Relaxed structures from a DFT study of CH3CH2CH2CH3 adsorbed on Al-terminated θ-CuAl2(001)

They can include metastable forms and reference structures, such as a clean host or a free molecule. Learned potentials proposed many of the starting structures, and made any amorphous part.

A slab (Al64C4Cu24H10), relaxed in rev-vdW-DF2 with the first 48 atoms held:
102
Lattice="12.0884 0 0 0 12.0884 0 0 0 25" pbc="T T F"
Al 3.979 0.957 6
Al 10.023 0.957 6
Al 0.957 2.065 6
Al 7.001 2.065 6
Al 5.088 3.979 6
Al 11.132 3.979 6
Al 2.065 5.088 6
Al 8.11 5.088 6
Al 3.979 7.001 6
Al 10.023 7.001 6
Al 0.957 8.11 6
Al 7.001 8.11 6
Al 5.088 10.023 6
Al 11.132 10.023 6
Al 2.065 11.132 6
Al 8.11 11.132 6
Cu 0 0 7.218
Cu 6.044 0 7.218
Cu 3.022 3.022 7.218
Cu 9.066 3.022 7.218
Cu 0 6.044 7.218
Cu 6.044 6.044 7.218
Cu 3.022 9.066 7.218
Cu 9.066 9.066 7.218
Al 2.065 0.957 8.435
Al 8.11 0.957 8.435
Al 5.088 2.065 8.435
Al 11.132 2.065 8.435
Al 0.957 3.979 8.435
Al 7.001 3.979 8.435
Al 3.979 5.088 8.435
Al 10.023 5.088 8.435
Al 2.065 7.001 8.435
Al 8.11 7.001 8.435
Al 5.088 8.11 8.435
Al 11.132 8.11 8.435
Al 0.957 10.023 8.435
Al 7.001 10.023 8.435
Al 3.979 11.132 8.435
Al 10.023 11.132 8.435
Cu 0 0 9.653
Cu 6.044 0 9.653
Cu 3.022 3.022 9.653
Cu 9.066 3.022 9.653
Cu 0 6.044 9.653
Cu 6.044 6.044 9.653
Cu 3.022 9.066 9.653
Cu 9.066 9.066 9.653
Al 3.966 0.945 10.815
Al 10.011 0.945 10.816
Al 0.945 2.076 10.816
Al 6.99 2.077 10.816
Al 5.098 3.966 10.814
Al 11.142 3.967 10.818
Al 2.073 5.096 10.816
Al 8.12 5.099 10.814
Al 3.962 6.985 10.812
Al 10.011 6.989 10.816
Al 0.946 8.12 10.815
Al 6.993 8.123 10.808
Al 5.102 10.013 10.809
Al 11.145 10.011 10.816
Al 2.076 11.142 10.815
Al 8.121 11.143 10.814
Cu 6.042 0.002 12.124
Cu 3.021 3.018 12.124
Cu 9.067 3.021 12.125
Cu 6.04 6.043 12.124
Cu 12.083 6.042 12.124
Cu 3.026 9.062 12.125
Cu 9.072 9.065 12.123
Cu 12.087 12.086 12.125
Al 2.091 0.926 13.104
Al 8.136 0.927 13.103
Al 5.115 2.094 13.103
Al 11.164 2.096 13.101
Al 6.971 3.948 13.099
Al 0.93 3.952 13.106
Al 3.941 5.115 13.096
Al 9.985 5.12 13.102
Al 2.086 6.971 13.103
Al 8.131 6.977 13.101
Al 11.166 8.14 13.101
Al 5.138 8.155 13.066
Al 0.935 9.994 13.105
Al 6.988 10.005 13.102
Al 3.946 11.161 13.094
Al 9.991 11.161 13.101
H 4.353 7.766 15.625
H 5.969 5.767 15.74
H 6.773 8.134 16.15
H 5.144 10.134 16.065
C 4.674 8.087 16.64
H 3.455 9.902 16.576
C 6.274 6.11 16.743
C 4.493 9.596 16.775
H 7.318 5.797 16.897
C 6.11 7.622 16.873
H 3.997 7.56 17.335
H 5.65 5.577 17.478
H 4.758 9.938 17.788
H 6.44 7.952 17.874

A slab (Al64C4Cu24H10), relaxed in rev-vdW-DF2 with the first 48 atoms held:
102
Lattice="12.0884 0 0 0 12.0884 0 0 0 25" pbc="T T F"
Al 3.979 0.957 6
Al 10.023 0.957 6
Al 0.957 2.065 6
Al 7.001 2.065 6
Al 5.088 3.979 6
Al 11.132 3.979 6
Al 2.065 5.088 6
Al 8.11 5.088 6
Al 3.979 7.001 6
Al 10.023 7.001 6
Al 0.957 8.11 6
Al 7.001 8.11 6
Al 5.088 10.023 6
Al 11.132 10.023 6
Al 2.065 11.132 6
Al 8.11 11.132 6
Cu 0 0 7.218
Cu 6.044 0 7.218
Cu 3.022 3.022 7.218
Cu 9.066 3.022 7.218
Cu 0 6.044 7.218
Cu 6.044 6.044 7.218
Cu 3.022 9.066 7.218
Cu 9.066 9.066 7.218
Al 2.065 0.957 8.435
Al 8.11 0.957 8.435
Al 5.088 2.065 8.435
Al 11.132 2.065 8.435
Al 0.957 3.979 8.435
Al 7.001 3.979 8.435
Al 3.979 5.088 8.435
Al 10.023 5.088 8.435
Al 2.065 7.001 8.435
Al 8.11 7.001 8.435
Al 5.088 8.11 8.435
Al 11.132 8.11 8.435
Al 0.957 10.023 8.435
Al 7.001 10.023 8.435
Al 3.979 11.132 8.435
Al 10.023 11.132 8.435
Cu 0 0 9.653
Cu 6.044 0 9.653
Cu 3.022 3.022 9.653
Cu 9.066 3.022 9.653
Cu 0 6.044 9.653
Cu 6.044 6.044 9.653
Cu 3.022 9.066 9.653
Cu 9.066 9.066 9.653
Al 3.966 0.945 10.816
Al 10.008 0.942 10.811
Al 0.947 2.078 10.812
Al 6.987 2.075 10.811
Al 5.096 3.966 10.811
Al 11.145 3.97 10.812
Al 2.077 5.098 10.816
Al 8.124 5.102 10.812
Al 3.968 6.989 10.817
Al 10.013 6.991 10.815
Al 0.946 8.121 10.817
Al 6.989 8.121 10.815
Al 5.098 10.011 10.817
Al 11.143 10.011 10.815
Al 2.076 11.143 10.817
Al 8.119 11.14 10.814
Cu 12.086 0 12.124
Cu 3.021 3.022 12.122
Cu 9.066 3.022 12.128
Cu 0.002 6.047 12.124
Cu 6.046 6.044 12.124
Cu 3.022 9.066 12.127
Cu 9.066 9.065 12.122
Cu 6.041 12.085 12.124
Al 2.088 0.933 13.105
Al 8.138 0.92 13.092
Al 5.105 2.083 13.107
Al 11.175 2.107 13.078
Al 6.955 3.935 13.075
Al 0.937 3.959 13.107
Al 3.956 5.11 13.104
Al 9.995 5.121 13.095
Al 2.101 6.967 13.1
Al 8.139 6.975 13.101
Al 5.12 8.139 13.102
Al 11.158 8.137 13.104
Al 0.924 9.993 13.102
Al 6.975 9.995 13.104
Al 3.943 11.165 13.1
Al 9.993 11.156 13.1
H 8.044 2.219 15.82
H 10.4 1.167 15.88
H 10.064 3.686 15.864
H 7.711 4.739 15.886
H 11.707 2.01 16.746
C 8.29 2.81 16.724
C 9.794 3.075 16.747
H 6.378 3.876 16.69
C 7.456 4.088 16.742
C 10.628 1.796 16.759
H 8.016 2.172 17.583
H 10.043 3.692 17.629
H 10.413 1.19 17.654
H 7.644 4.672 17.657

A slab (Al64C4Cu24H10), relaxed in rev-vdW-DF2 with the first 48 atoms held:
102
Lattice="12.0884 0 0 0 12.0884 0 0 0 25" pbc="T T F"
Al 3.979 0.957 6
Al 10.023 0.957 6
Al 0.957 2.065 6
Al 7.001 2.065 6
Al 5.088 3.979 6
Al 11.132 3.979 6
Al 2.065 5.088 6
Al 8.11 5.088 6
Al 3.979 7.001 6
Al 10.023 7.001 6
Al 0.957 8.11 6
Al 7.001 8.11 6
Al 5.088 10.023 6
Al 11.132 10.023 6
Al 2.065 11.132 6
Al 8.11 11.132 6
Cu 0 0 7.218
Cu 6.044 0 7.218
Cu 3.022 3.022 7.218
Cu 9.066 3.022 7.218
Cu 0 6.044 7.218
Cu 6.044 6.044 7.218
Cu 3.022 9.066 7.218
Cu 9.066 9.066 7.218
Al 2.065 0.957 8.435
Al 8.11 0.957 8.435
Al 5.088 2.065 8.435
Al 11.132 2.065 8.435
Al 0.957 3.979 8.435
Al 7.001 3.979 8.435
Al 3.979 5.088 8.435
Al 10.023 5.088 8.435
Al 2.065 7.001 8.435
Al 8.11 7.001 8.435
Al 5.088 8.11 8.435
Al 11.132 8.11 8.435
Al 0.957 10.023 8.435
Al 7.001 10.023 8.435
Al 3.979 11.132 8.435
Al 10.023 11.132 8.435
Cu 0 0 9.653
Cu 6.044 0 9.653
Cu 3.022 3.022 9.653
Cu 9.066 3.022 9.653
Cu 0 6.044 9.653
Cu 6.044 6.044 9.653
Cu 3.022 9.066 9.653
Cu 9.066 9.066 9.653
Al 3.968 0.946 10.816
Al 10.016 0.948 10.809
Al 0.945 2.077 10.817
Al 6.985 2.083 10.81
Al 5.096 3.97 10.816
Al 11.143 3.968 10.816
Al 2.077 5.099 10.817
Al 8.12 5.101 10.816
Al 3.967 6.99 10.816
Al 10.012 6.99 10.814
Al 0.945 8.12 10.817
Al 6.986 8.121 10.812
Al 5.096 10.011 10.812
Al 11.145 10.011 10.813
Al 2.079 11.143 10.817
Al 8.125 11.146 10.807
Cu 0.007 0.002 12.124
Cu 6.048 0.004 12.123
Cu 3.019 3.023 12.125
Cu 9.064 3.029 12.123
Cu 0.001 6.045 12.126
Cu 6.044 6.046 12.124
Cu 3.02 9.068 12.125
Cu 9.064 9.069 12.123
Al 2.104 0.923 13.099
Al 8.153 0.926 13.072
Al 5.113 2.094 13.103
Al 11.151 2.088 13.108
Al 0.919 3.944 13.099
Al 6.967 3.951 13.1
Al 3.951 5.116 13.105
Al 9.994 5.12 13.103
Al 2.097 6.971 13.102
Al 8.138 6.975 13.098
Al 5.108 8.134 13.107
Al 11.155 8.138 13.103
Al 0.924 9.992 13.102
Al 6.96 9.987 13.08
Al 3.961 11.156 13.108
Al 10.001 11.163 13.09
H 7.182 11.191 15.649
H 8.694 9.113 15.731
H 8.127 1.419 16.059
H 9.624 11.427 16.16
H 6.431 1.301 16.585
C 9.015 9.429 16.738
C 7.529 11.498 16.657
C 7.448 0.928 16.779
H 10.04 9.058 16.889
C 8.936 10.947 16.883
H 6.83 11.022 17.368
H 8.361 8.925 17.467
H 7.746 1.262 17.785
H 9.29 11.25 17.884

A slab (Al64C4Cu24H10), relaxed in rev-vdW-DF2 with the first 48 atoms held:
102
Lattice="12.0884 0 0 0 12.0884 0 0 0 25" pbc="T T F"
Al 3.979 0.957 6
Al 10.023 0.957 6
Al 0.957 2.065 6
Al 7.001 2.065 6
Al 5.088 3.979 6
Al 11.132 3.979 6
Al 2.065 5.088 6
Al 8.11 5.088 6
Al 3.979 7.001 6
Al 10.023 7.001 6
Al 0.957 8.11 6
Al 7.001 8.11 6
Al 5.088 10.023 6
Al 11.132 10.023 6
Al 2.065 11.132 6
Al 8.11 11.132 6
Cu 0 0 7.218
Cu 6.044 0 7.218
Cu 3.022 3.022 7.218
Cu 9.066 3.022 7.218
Cu 0 6.044 7.218
Cu 6.044 6.044 7.218
Cu 3.022 9.066 7.218
Cu 9.066 9.066 7.218
Al 2.065 0.957 8.435
Al 8.11 0.957 8.435
Al 5.088 2.065 8.435
Al 11.132 2.065 8.435
Al 0.957 3.979 8.435
Al 7.001 3.979 8.435
Al 3.979 5.088 8.435
Al 10.023 5.088 8.435
Al 2.065 7.001 8.435
Al 8.11 7.001 8.435
Al 5.088 8.11 8.435
Al 11.132 8.11 8.435
Al 0.957 10.023 8.435
Al 7.001 10.023 8.435
Al 3.979 11.132 8.435
Al 10.023 11.132 8.435
Cu 0 0 9.653
Cu 6.044 0 9.653
Cu 3.022 3.022 9.653
Cu 9.066 3.022 9.653
Cu 0 6.044 9.653
Cu 6.044 6.044 9.653
Cu 3.022 9.066 9.653
Cu 9.066 9.066 9.653
Al 3.968 0.945 10.816
Al 10.013 0.946 10.816
Al 0.948 2.074 10.816
Al 6.99 2.076 10.815
Al 5.099 3.966 10.815
Al 11.148 3.962 10.812
Al 2.078 5.098 10.814
Al 8.119 5.102 10.81
Al 3.967 6.989 10.816
Al 10.009 6.993 10.808
Al 0.945 8.121 10.814
Al 6.989 8.121 10.814
Al 5.099 10.011 10.816
Al 11.143 10.011 10.816
Al 2.077 11.142 10.818
Al 8.121 11.145 10.816
Cu 6.046 -0.001 12.125
Cu 3.026 3.021 12.124
Cu 9.07 3.026 12.126
Cu 0.001 6.041 12.123
Cu 6.043 6.042 12.124
Cu 3.023 9.067 12.125
Cu 9.067 9.072 12.123
Cu 0.002 12.084 12.125
Al 2.092 0.93 13.106
Al 8.138 0.935 13.105
Al 5.118 2.092 13.104
Al 11.163 2.089 13.103
Al 0.93 3.943 13.098
Al 6.972 3.947 13.096
Al 3.95 5.114 13.103
Al 9.979 5.138 13.068
Al 2.096 6.97 13.098
Al 8.129 6.987 13.102
Al 5.117 8.136 13.103
Al 11.156 8.133 13.1
Al 0.925 9.987 13.102
Al 6.971 9.992 13.101
Al 3.948 11.164 13.101
Al 9.993 11.166 13.101
H 10.401 4.433 15.636
H 0.252 6.117 15.754
H 8.008 5.142 16.085
H 9.948 6.835 16.183
H 8.297 3.457 16.581
C 10.07 4.735 16.653
C 8.569 4.503 16.789
C 11.992 6.402 16.761
C 10.487 6.183 16.897
H 0.18 7.454 16.923
H 10.621 4.07 17.343
H 0.462 5.79 17.487
H 8.22 4.747 17.804
H 10.151 6.492 17.903

A slab (Al64C4Cu24H10), relaxed in rev-vdW-DF2 with the first 48 atoms held:
102
Lattice="12.0884 0 0 0 12.0884 0 0 0 25" pbc="T T F"
Al 3.979 0.957 6
Al 10.023 0.957 6
Al 0.957 2.065 6
Al 7.001 2.065 6
Al 5.088 3.979 6
Al 11.132 3.979 6
Al 2.065 5.088 6
Al 8.11 5.088 6
Al 3.979 7.001 6
Al 10.023 7.001 6
Al 0.957 8.11 6
Al 7.001 8.11 6
Al 5.088 10.023 6
Al 11.132 10.023 6
Al 2.065 11.132 6
Al 8.11 11.132 6
Cu 0 0 7.218
Cu 6.044 0 7.218
Cu 3.022 3.022 7.218
Cu 9.066 3.022 7.218
Cu 0 6.044 7.218
Cu 6.044 6.044 7.218
Cu 3.022 9.066 7.218
Cu 9.066 9.066 7.218
Al 2.065 0.957 8.435
Al 8.11 0.957 8.435
Al 5.088 2.065 8.435
Al 11.132 2.065 8.435
Al 0.957 3.979 8.435
Al 7.001 3.979 8.435
Al 3.979 5.088 8.435
Al 10.023 5.088 8.435
Al 2.065 7.001 8.435
Al 8.11 7.001 8.435
Al 5.088 8.11 8.435
Al 11.132 8.11 8.435
Al 0.957 10.023 8.435
Al 7.001 10.023 8.435
Al 3.979 11.132 8.435
Al 10.023 11.132 8.435
Cu 0 0 9.653
Cu 6.044 0 9.653
Cu 3.022 3.022 9.653
Cu 9.066 3.022 9.653
Cu 0 6.044 9.653
Cu 6.044 6.044 9.653
Cu 3.022 9.066 9.653
Cu 9.066 9.066 9.653
Al 3.966 0.947 10.815
Al 10.013 0.942 10.809
Al 0.946 2.078 10.815
Al 6.985 2.082 10.812
Al 5.097 3.971 10.816
Al 11.143 3.968 10.814
Al 2.076 5.099 10.816
Al 8.12 5.098 10.816
Al 3.967 6.99 10.818
Al 10.011 6.987 10.816
Al 0.946 8.121 10.816
Al 6.989 8.122 10.816
Al 5.099 10.012 10.815
Al 11.144 10.011 10.813
Al 2.077 11.143 10.816
Al 8.123 11.139 10.807
Cu 0.002 0.002 12.124
Cu 6.043 0.004 12.124
Cu 3.02 3.023 12.124
Cu 9.063 3.018 12.125
Cu 6.042 6.049 12.125
Cu 12.087 6.046 12.125
Cu 3.021 9.066 12.126
Cu 9.065 9.06 12.123
Al 2.095 0.929 13.103
Al 8.155 0.906 13.066
Al 5.116 2.102 13.098
Al 11.164 2.1 13.091
Al 0.928 3.954 13.104
Al 6.972 3.957 13.103
Al 3.951 5.115 13.106
Al 9.995 5.109 13.105
Al 2.096 6.969 13.101
Al 8.14 6.966 13.101
Al 5.12 8.147 13.102
Al 11.161 8.141 13.101
Al 0.927 9.997 13.103
Al 6.977 10.001 13.101
Al 10.004 11.145 13.101
Al 3.95 11.162 13.101
H 7.962 1.712 15.638
H 5.934 0.133 15.747
H 10.311 0.854 16.044
H 8.28 11.367 16.165
C 8.286 1.38 16.648
H 10.135 2.546 16.568
C 9.801 1.516 16.765
C 6.268 11.918 16.754
H 5.93 10.883 16.918
C 7.784 12.046 16.886
H 7.787 2.07 17.351
H 5.75 0.473 17.481
H 10.148 1.235 17.771
H 8.105 11.711 17.888
